Computed properties of Rb3Na3As2 (R-3m)

Rb3Na3As2 was derived from Cs3Na3As2 (R-3m; itself a constructed crystal) by replacing Cs by Rb.

Method
We optimised the atoms and lattice with plane-wave HSE06 in our DFT code, keeping the symmetry. For comparison we relaxed it with r2SCAN (our DFT code), r2SCAN+SOC (our DFT code) and the machine-learned potential SevenNet-l3i5.

Computing times, on virtual CPUs of a shared AMD EPYC server
Method | k-points | One run
HSE06 (our DFT code) | 5×5×5 | 40 s on 4 CPUs
r2SCAN (our DFT code) | 5×5×5 | 51 s on 1 CPU
r2SCAN+SOC (our DFT code) | 5×5×5 | 43 s on 2 CPUs
OFR2 (VASP) | 5×5×5 | not given
N12-SX (VASP) | 3×3×3 | not given
SevenNet-l3i5 | n/a | under 1 s on 1 CPU
One run is the wall time to compute the 8-atom cell from scratch, at fixed geometry with those k-points, plus any analysis of its bands, orbitals and charges, which differs between methods. Semilocal runs correct the energies, forces and stresses of N12-SX (VASP) for a coarse k-mesh, and a single run's time leaves them out.

Structure
Trigonal, R-3m (No. 166, hexagonal axes), with a = 6.496 Å, c = 24.796 Å
Na 9d (0, 1/2, 1/2)
As 6c (0, 0, 0.2528)
Rb 3a (0, 0, 0), 6c (0, 0, 0.3914)

Properties
Property | Method and value
Band gap (eV) | HSE06 gives 0.60, r2SCAN gives 0.49, r2SCAN+SOC gives 0.47
Formation energy (eV/atom) | HSE06 gives −0.347, r2SCAN gives −0.429, r2SCAN+SOC gives −0.430, SevenNet-l3i5 gives −0.301
Volume per atom (Å³) | HSE06 gives 37.76, r2SCAN gives 37.49, r2SCAN+SOC gives 37.50, SevenNet-l3i5 gives 38.73
Bulk modulus (GPa) | SevenNet-l3i5 gives 13
Harmonic-mean electron mass (m_e) | r2SCAN gives 0.126, r2SCAN+SOC gives 0.124
Shear modulus (GPa) | SevenNet-l3i5 gives 5
Debye temperature from elasticity (K) | SevenNet-l3i5 gives 137

In HSE06 the gap is indirect. All-electron PBEsol in the program FLEUR disagrees on the band gap, giving 0.09 eV. LDA in the program Quantum ESPRESSO disagrees on the band gap, giving 0.13 eV.

Stability
At 0 K, HSE06 finds a vibration that is very soft or unstable, though PBEsol in the program VASP finds no imaginary vibration at the zone centre.